Relaxed structures from a DFT study of interstitial H in C (Fd-3m)

They can include metastable forms, forms that only their symmetry keeps from distorting, and reference structures, such as a clean host or a free molecule. Many lattices were held, and may come from another functional. Learned potentials proposed many of the starting structures, and made any amorphous part.

A supercell with the defect (216 C and 1 H atoms, charge +1), relaxed in r2SCAN:
217
Lattice="0 0 10.6793 0 -10.6793 0 10.6793 0 0" pbc="T T T"
H 5.927 -7.668 0.043
C 0.443 -10.236 0.446
C 7.561 -10.238 0.443
C 2.219 -8.459 0.449
C 9.349 -8.454 0.443
C 0.447 -6.674 0.444
C 4 -6.685 0.448
C 7.606 -6.641 0.43
C 2.226 -4.896 0.445
C 5.788 -4.892 0.442
C 9.358 -4.882 0.442
C 0.447 -3.113 0.444
C 4.004 -3.118 0.446
C 7.567 -3.113 0.444
C 2.218 -1.343 0.447
C 5.782 -1.34 0.448
C 9.344 -1.334 0.444
C 3.976 -10.264 0.458
C 5.641 -8.615 0.591
C 3.095 -9.356 1.346
C 10.234 -9.345 1.336
C 1.332 -7.566 1.337
C 8.46 -7.564 1.328
C 3.114 -5.786 1.338
C 6.673 -5.786 1.326
C 10.238 -5.782 1.333
C 1.335 -4.006 1.335
C 4.895 -4.006 1.335
C 8.456 -4.003 1.333
C 3.111 -2.231 1.337
C 6.674 -2.227 1.336
C 10.233 -2.225 1.335
C 1.329 -0.45 1.338
C 4.886 -0.461 1.344
C 8.453 -0.445 1.336
C 6.672 -9.369 1.359
C 4.842 -7.586 1.392
C 5.773 -10.258 2.248
C 2.213 -10.243 2.232
C 9.343 -10.235 2.225
C 0.443 -8.456 2.226
C 7.56 -8.45 2.225
C 2.221 -6.677 2.228
C 5.782 -6.686 2.23
C 9.346 -6.673 2.223
C 0.446 -4.895 2.225
C 4.005 -4.897 2.225
C 7.565 -4.897 2.222
C 2.223 -3.118 2.226
C 5.784 -3.118 2.225
C 9.344 -3.115 2.225
C 0.441 -1.338 2.226
C 3.999 -1.345 2.231
C 7.563 -1.337 2.226
C 3.967 -8.472 2.263
C 4.884 -9.355 3.133
C 1.328 -9.347 3.12
C 8.453 -9.345 3.114
C 3.097 -7.567 3.132
C 6.673 -7.567 3.119
C 10.233 -7.565 3.114
C 1.334 -5.784 3.116
C 4.892 -5.787 3.116
C 8.454 -5.785 3.112
C 3.114 -4.007 3.116
C 6.674 -4.007 3.113
C 10.234 -4.005 3.114
C 1.333 -2.227 3.116
C 4.893 -2.23 3.118
C 8.454 -2.225 3.115
C 3.11 -0.451 3.12
C 6.673 -0.454 3.124
C 10.232 -0.446 3.116
C 0.441 -10.236 4.007
C 3.998 -10.242 4.016
C 7.563 -10.235 4.006
C 2.215 -8.458 4.015
C 5.782 -8.458 4.011
C 9.343 -8.454 4.003
C 0.444 -6.675 4.004
C 4.001 -6.677 4.009
C 7.565 -6.675 4.004
C 2.225 -4.896 4.005
C 5.785 -4.896 4.003
C 9.345 -4.894 4.002
C 0.444 -3.116 4.005
C 4.004 -3.118 4.006
C 7.565 -3.115 4.003
C 2.222 -1.339 4.008
C 5.782 -1.341 4.01
C 9.343 -1.335 4.005
C 3.11 -9.347 4.902
C 6.674 -9.346 4.897
C 10.232 -9.345 4.895
C 1.331 -7.565 4.899
C 4.893 -7.565 4.898
C 8.455 -7.564 4.893
C 3.114 -5.784 4.896
C 6.675 -5.784 4.892
C 10.236 -5.783 4.892
C 1.335 -4.005 4.894
C 4.894 -4.005 4.894
C 8.456 -4.003 4.891
C 3.114 -2.227 4.897
C 6.674 -2.225 4.894
C 10.234 -2.224 4.894
C 1.333 -0.446 4.897
C 4.892 -0.449 4.901
C 8.454 -0.444 4.895
C 2.223 -10.236 5.789
C 5.784 -10.236 5.787
C 9.344 -10.234 5.784
C 0.445 -8.454 5.785
C 4.004 -8.456 5.787
C 7.566 -8.454 5.783
C 2.226 -6.674 5.786
C 5.786 -6.673 5.782
C 9.349 -6.672 5.779
C 0.447 -4.894 5.783
C 4.005 -4.894 5.784
C 7.567 -4.89 5.778
C 2.225 -3.115 5.785
C 5.786 -3.112 5.781
C 9.346 -3.113 5.782
C 0.445 -1.335 5.785
C 4.004 -1.337 5.788
C 7.565 -1.333 5.784
C 1.335 -9.345 6.677
C 4.894 -9.345 6.675
C 8.455 -9.343 6.673
C 3.116 -7.565 6.676
C 6.678 -7.562 6.669
C 10.239 -7.562 6.67
C 1.338 -5.783 6.673
C 4.897 -5.781 6.671
C 8.462 -5.778 6.664
C 3.116 -4.004 6.675
C 6.677 -3.995 6.665
C 10.238 -4.001 6.671
C 1.336 -2.224 6.675
C 4.894 -2.225 6.675
C 8.456 -2.221 6.672
C 3.114 -0.446 6.678
C 6.674 -0.444 6.676
C 10.235 -0.444 6.675
C 7.575 -6.664 7.546
C 5.788 -4.878 7.548
C 0.446 -10.234 7.565
C 4.006 -10.235 7.567
C 7.565 -10.233 7.565
C 2.227 -8.454 7.567
C 5.787 -8.453 7.561
C 9.354 -8.453 7.556
C 0.451 -6.673 7.561
C 4.007 -6.673 7.564
C 2.228 -4.894 7.564
C 9.35 -4.89 7.559
C 0.447 -3.113 7.563
C 4.005 -3.114 7.564
C 7.568 -3.108 7.559
C 2.225 -1.335 7.566
C 5.785 -1.334 7.565
C 9.346 -1.332 7.563
C 4.906 -7.563 8.45
C 8.478 -7.552 8.432
C 10.244 -5.779 8.448
C 6.691 -5.748 8.418
C 8.463 -3.993 8.447
C 3.117 -9.345 8.457
C 6.671 -9.341 8.454
C 10.236 -9.343 8.454
C 1.337 -7.564 8.454
C 3.117 -5.785 8.455
C 1.338 -4.003 8.453
C 4.897 -4.001 8.452
C 3.115 -2.226 8.455
C 6.676 -2.222 8.453
C 10.237 -2.221 8.453
C 1.335 -0.444 8.455
C 4.893 -0.446 8.456
C 8.455 -0.443 8.455
C 2.223 -10.236 9.347
C 9.345 -10.234 9.343
C 0.447 -8.454 9.343
C 7.588 -8.454 9.321
C 2.226 -6.675 9.344
C 9.361 -6.666 9.336
C 5.806 -6.626 9.29
C 0.451 -4.891 9.342
C 4.007 -4.895 9.342
C 7.577 -4.875 9.333
C 2.226 -3.115 9.344
C 5.786 -3.113 9.342
C 9.35 -3.108 9.342
C 0.446 -1.334 9.344
C 4.003 -1.338 9.346
C 7.566 -1.335 9.344
C 5.785 -10.24 9.351
C 4.006 -8.452 9.353
C 6.834 -7.422 10.085
C 4.863 -9.381 10.246
C 1.333 -9.346 10.236
C 8.457 -9.341 10.237
C 3.111 -7.567 10.238
C 10.24 -7.562 10.232
C 1.338 -5.784 10.234
C 4.905 -5.781 10.233
C 8.486 -5.754 10.221
C 3.116 -4.006 10.235
C 6.679 -3.999 10.231
C 10.242 -3.997 10.232
C 1.334 -2.226 10.235
C 4.894 -2.227 10.235
C 8.456 -2.223 10.233
C 3.103 -0.458 10.237
C 6.673 -0.449 10.236
C 10.234 -0.444 10.235

A supercell with the defect (96 C and 1 H atoms, charge +1), relaxed in r2SCAN:
97
Lattice="-7.1196 3.5598 3.5598 -7.1196 -5.3397 1.7799 0 1.7799 8.8994" pbc="T T T"
C -4.002 -2.225 1.337
C -2.222 -0.442 1.337
C -6.675 -4.888 2.227
C -4.896 -3.113 2.227
C -3.113 -1.334 2.224
C -4.893 0.446 2.224
C -1.335 0.448 2.228
C -7.562 -4.001 3.119
C -5.781 -2.223 3.116
C -7.559 -0.442 3.112
C -3.997 -0.444 3.111
C -5.777 1.34 3.108
C -2.223 1.336 3.118
C -10.234 -3.113 4.009
C -6.676 -3.112 4.01
C -8.453 -1.332 4.005
C -4.885 -1.336 3.997
C -3.114 0.443 4.006
C -6.666 0.454 3.99
C -8.456 2.238 3.996
C -4.894 2.228 4.005
C -11.119 -2.223 4.897
C -7.567 -2.218 4.898
C -9.332 -0.441 4.891
C -5.76 -0.436 4.873
C -2.222 -0.445 4.896
C -4.008 1.327 4.893
C -7.545 1.371 4.862
C -5.778 3.125 4.893
C -8.435 0.502 5.732
C -8.456 -3.118 5.796
C -10.235 -1.333 5.797
C -6.649 -1.33 5.762
C -4.89 0.445 5.782
C -1.338 0.441 5.789
C -6.667 2.242 5.779
C -3.144 2.196 5.8
C -7.405 -0.305 6.537
C -7.563 -4.007 6.679
C -9.38 -2.27 6.694
C -5.779 -2.22 6.678
C -11.123 -0.444 6.678
C -4.001 -0.447 6.676
C -9.332 1.342 6.674
C -2.23 1.322 6.683
C -5.763 1.356 6.667
C -7.56 3.121 6.675
H -8.391 -0.692 6.927
C -6.678 -3.115 7.564
C -12.017 -1.331 7.569
C -4.893 -1.335 7.568
C -10.234 0.437 7.567
C -3.119 0.439 7.571
C -6.65 0.47 7.563
C -8.453 2.229 7.566
C -4.896 2.23 7.573
C -6.676 4.006 7.569
C -8.593 -1.486 7.72
C -11.134 -2.227 8.465
C -7.559 -2.241 8.475
C -9.381 -0.461 8.504
C -12.904 -0.442 8.459
C -5.779 -0.445 8.453
C -11.118 1.335 8.456
C -7.567 1.334 8.451
C -4.004 1.334 8.459
C -0.441 1.338 8.456
C -5.787 3.116 8.46
C -6.677 -1.329 9.349
C -12.017 0.446 9.348
C -4.896 0.446 9.348
C -10.233 2.223 9.346
C -6.678 2.223 9.348
C -8.467 -3.13 9.364
C -10.266 -1.345 9.379
C -8.456 0.437 9.353
C -3.119 2.224 9.354
C -5.781 -2.222 10.236
C -7.562 -0.445 10.24
C -9.344 1.334 10.237
C -5.782 1.335 10.235
C -7.564 3.113 10.236
C -4.004 3.117 10.239
C -9.35 -2.229 10.251
C -11.137 -0.443 10.251
C -12.024 -1.334 11.135
C -8.457 -1.335 11.132
C -10.237 0.445 11.131
C -6.674 0.446 11.127
C -8.456 2.224 11.126
C -6.676 4.007 11.124
C -12.904 -0.443 12.02
C -9.343 -0.444 12.018
C -11.121 1.336 12.018
C -9.342 3.114 12.015
C -12.015 0.448 12.909
C -10.235 2.226 12.907

A supercell with the defect (96 C and 1 H atoms, charge +1), relaxed in HSE06:
97
Lattice="-7.1196 3.5598 3.5598 -7.1196 -5.3397 1.7799 0 1.7799 8.8994" pbc="T T T"
C -4.001 -2.225 1.338
C -2.221 -0.442 1.337
C -6.674 -4.889 2.227
C -4.895 -3.113 2.228
C -3.114 -1.333 2.225
C -4.893 0.446 2.225
C -1.334 0.448 2.229
C -7.562 -4.002 3.119
C -5.781 -2.224 3.117
C -7.559 -0.443 3.113
C -3.998 -0.444 3.113
C -5.777 1.339 3.11
C -2.223 1.335 3.118
C -10.234 -3.114 4.009
C -6.675 -3.113 4.01
C -8.452 -1.333 4.004
C -4.886 -1.336 4
C -3.114 0.443 4.006
C -6.666 0.452 3.993
C -8.455 2.237 3.996
C -4.894 2.227 4.006
C -11.119 -2.224 4.897
C -7.567 -2.221 4.898
C -9.334 -0.441 4.889
C -5.764 -0.439 4.878
C -2.222 -0.445 4.897
C -4.008 1.327 4.894
C -7.545 1.368 4.865
C -5.778 3.123 4.894
C -8.438 0.502 5.731
C -8.455 -3.12 5.795
C -10.235 -1.334 5.795
C -6.652 -1.336 5.766
C -4.891 0.444 5.784
C -1.336 0.442 5.789
C -6.668 2.24 5.781
C -3.14 2.199 5.799
C -7.422 -0.328 6.56
C -7.562 -4.008 6.679
C -9.377 -2.269 6.691
C -5.778 -2.222 6.678
C -11.123 -0.445 6.679
C -4.001 -0.447 6.676
C -9.333 1.344 6.674
C -2.228 1.324 6.682
C -5.766 1.352 6.67
C -7.559 3.12 6.676
H -8.465 -0.651 6.887
C -6.674 -3.117 7.564
C -12.016 -1.333 7.57
C -4.892 -1.335 7.568
C -10.235 0.439 7.568
C -3.118 0.44 7.57
C -6.653 0.467 7.569
C -8.452 2.229 7.566
C -4.896 2.228 7.573
C -6.675 4.006 7.569
C -8.571 -1.467 7.701
C -11.133 -2.228 8.465
C -7.552 -2.24 8.473
C -9.377 -0.458 8.503
C -12.903 -0.443 8.459
C -5.777 -0.445 8.456
C -11.118 1.335 8.457
C -7.567 1.335 8.454
C -4.002 1.334 8.459
C -0.44 1.338 8.455
C -5.786 3.115 8.46
C -12.015 0.445 9.348
C -4.894 0.446 9.349
C -10.233 2.223 9.347
C -6.677 2.223 9.348
C -8.463 -3.126 9.36
C -10.261 -1.344 9.376
C -6.674 -1.33 9.35
C -8.455 0.439 9.354
C -3.118 2.224 9.353
C -9.348 -2.228 10.249
C -5.78 -2.223 10.237
C -11.134 -0.444 10.25
C -7.561 -0.445 10.241
C -9.343 1.334 10.239
C -5.782 1.335 10.236
C -7.563 3.114 10.236
C -4.003 3.116 10.239
C -12.021 -1.335 11.134
C -8.456 -1.335 11.132
C -10.236 0.445 11.131
C -6.673 0.446 11.127
C -8.455 2.224 11.126
C -6.675 4.006 11.125
C -12.903 -0.444 12.02
C -9.342 -0.444 12.018
C -11.121 1.335 12.018
C -9.341 3.115 12.015
C -12.014 0.447 12.909
C -10.235 2.227 12.907

A supercell with the defect (96 C and 1 H atoms, charge +1), relaxed in PBEsol:
97
Lattice="-7.1196 3.5598 3.5598 -7.1196 -5.3397 1.7799 0 1.7799 8.8994" pbc="T T T"
C -4.001 -2.225 1.338
C -2.221 -0.442 1.337
C -6.674 -4.89 2.228
C -4.894 -3.114 2.228
C -3.114 -1.332 2.225
C -4.893 0.446 2.225
C -1.334 0.447 2.229
C -7.561 -4.002 3.119
C -5.781 -2.224 3.117
C -7.559 -0.443 3.113
C -3.998 -0.444 3.113
C -5.776 1.339 3.11
C -2.222 1.335 3.118
C -10.233 -3.114 4.009
C -6.675 -3.114 4.01
C -8.452 -1.333 4.004
C -4.886 -1.337 4
C -3.114 0.443 4.007
C -6.666 0.452 3.994
C -8.455 2.237 3.997
C -4.893 2.227 4.006
C -11.119 -2.224 4.897
C -7.566 -2.222 4.898
C -9.335 -0.441 4.888
C -5.764 -0.439 4.879
C -2.222 -0.445 4.897
C -4.008 1.327 4.894
C -7.544 1.367 4.865
C -5.777 3.123 4.894
C -8.44 0.502 5.731
C -8.455 -3.12 5.794
C -10.235 -1.334 5.794
C -6.654 -1.337 5.767
C -4.891 0.443 5.785
C -1.336 0.442 5.789
C -6.667 2.239 5.782
C -3.139 2.2 5.799
C -7.424 -0.335 6.568
C -7.561 -4.008 6.679
C -9.374 -2.268 6.69
C -5.777 -2.223 6.678
C -11.123 -0.445 6.679
C -4 -0.447 6.676
C -9.334 1.345 6.674
C -2.227 1.324 6.682
C -5.766 1.351 6.67
C -7.559 3.12 6.676
H -8.501 -0.629 6.868
C -6.674 -3.117 7.565
C -12.015 -1.333 7.57
C -4.892 -1.335 7.568
C -10.235 0.44 7.568
C -3.117 0.44 7.57
C -6.654 0.465 7.57
C -8.452 2.229 7.567
C -4.896 2.228 7.573
C -6.674 4.005 7.569
C -8.564 -1.463 7.697
C -11.132 -2.228 8.464
C -7.55 -2.239 8.472
C -9.375 -0.457 8.502
C -12.902 -0.443 8.459
C -5.777 -0.446 8.456
C -11.118 1.335 8.457
C -7.567 1.334 8.455
C -4.002 1.334 8.459
C -5.785 3.115 8.46
C -12.015 0.444 9.348
C -4.894 0.446 9.349
C -10.232 2.223 9.347
C -6.677 2.223 9.349
C -8.463 -3.126 9.36
C -10.26 -1.345 9.375
C -6.673 -1.33 9.351
C -8.455 0.439 9.355
C -3.117 2.224 9.353
C -9.347 -2.228 10.248
C -5.779 -2.223 10.237
C -11.133 -0.444 10.25
C -7.561 -0.446 10.241
C -9.343 1.334 10.239
C -5.781 1.335 10.237
C -7.563 3.113 10.237
C -4.003 3.116 10.239
C -12.021 -1.335 11.134
C -8.455 -1.335 11.131
C -10.236 0.445 11.131
C -6.673 0.445 11.128
C -8.455 2.224 11.127
C -6.675 4.006 11.125
C -12.902 -0.444 12.02
C -9.342 -0.444 12.018
C -11.12 1.335 12.018
C -9.341 3.115 12.015
C -7.559 4.898 12.015
C -12.013 0.447 12.909
C -10.235 2.227 12.906

A supercell with the defect (96 C and 1 H atoms, charge +1), relaxed in RPBE:
97
Lattice="-7.1196 3.5598 3.5598 -7.1196 -5.3397 1.7799 0 1.7799 8.8994" pbc="T T T"
C -4.001 -2.225 1.338
C -2.221 -0.442 1.337
C -6.674 -4.889 2.227
C -4.895 -3.113 2.228
C -3.114 -1.333 2.225
C -4.893 0.446 2.225
C -1.334 0.448 2.228
C -7.562 -4.002 3.119
C -5.781 -2.224 3.117
C -7.559 -0.443 3.113
C -3.997 -0.444 3.112
C -5.777 1.339 3.109
C -2.222 1.335 3.118
C -10.234 -3.113 4.009
C -6.675 -3.113 4.01
C -8.453 -1.333 4.004
C -4.885 -1.336 3.999
C -3.114 0.443 4.006
C -6.666 0.453 3.992
C -8.456 2.238 3.996
C -4.894 2.227 4.006
C -11.119 -2.223 4.897
C -7.567 -2.22 4.898
C -9.333 -0.442 4.89
C -5.762 -0.438 4.876
C -2.222 -0.445 4.896
C -4.008 1.327 4.893
C -7.544 1.37 4.863
C -5.777 3.124 4.893
C -8.438 0.502 5.731
C -8.455 -3.119 5.795
C -10.235 -1.333 5.795
C -6.651 -1.334 5.765
C -4.89 0.444 5.783
C -1.337 0.442 5.789
C -6.667 2.241 5.78
C -3.142 2.198 5.8
C -7.413 -0.317 6.549
C -7.562 -4.007 6.679
C -9.378 -2.269 6.692
C -5.778 -2.222 6.678
C -11.123 -0.444 6.679
C -4.001 -0.447 6.676
C -9.333 1.343 6.674
C -2.229 1.323 6.682
C -5.765 1.354 6.668
C -7.559 3.12 6.675
H -8.441 -0.664 6.901
C -6.676 -3.116 7.564
C -12.016 -1.332 7.57
C -4.893 -1.335 7.568
C -10.234 0.439 7.567
C -3.119 0.44 7.571
C -6.652 0.468 7.567
C -8.453 2.229 7.566
C -4.896 2.229 7.573
C -6.675 4.006 7.569
C -8.582 -1.477 7.711
C -11.133 -2.228 8.465
C -7.554 -2.24 8.473
C -9.378 -0.459 8.504
C -12.903 -0.442 8.459
C -5.778 -0.446 8.455
C -11.118 1.335 8.456
C -7.567 1.334 8.453
C -4.003 1.334 8.459
C -5.786 3.115 8.46
C -6.675 -1.33 9.35
C -12.016 0.445 9.348
C -4.895 0.446 9.348
C -10.233 2.223 9.347
C -6.677 2.223 9.348
C -8.465 -3.128 9.362
C -10.264 -1.345 9.378
C -8.456 0.438 9.354
C -3.119 2.223 9.354
C -9.348 -2.229 10.25
C -5.78 -2.222 10.237
C -7.562 -0.445 10.241
C -9.343 1.334 10.238
C -5.782 1.335 10.236
C -7.563 3.113 10.236
C -4.004 3.116 10.239
C -11.135 -0.443 10.251
C -12.022 -1.335 11.135
C -8.456 -1.335 11.132
C -10.237 0.445 11.131
C -6.673 0.446 11.127
C -8.455 2.224 11.126
C -6.676 4.007 11.125
C -12.903 -0.443 12.02
C -9.342 -0.444 12.018
C -11.121 1.335 12.018
C -9.342 3.115 12.015
C -7.56 4.898 12.015
C -12.014 0.447 12.909
C -10.235 2.227 12.907
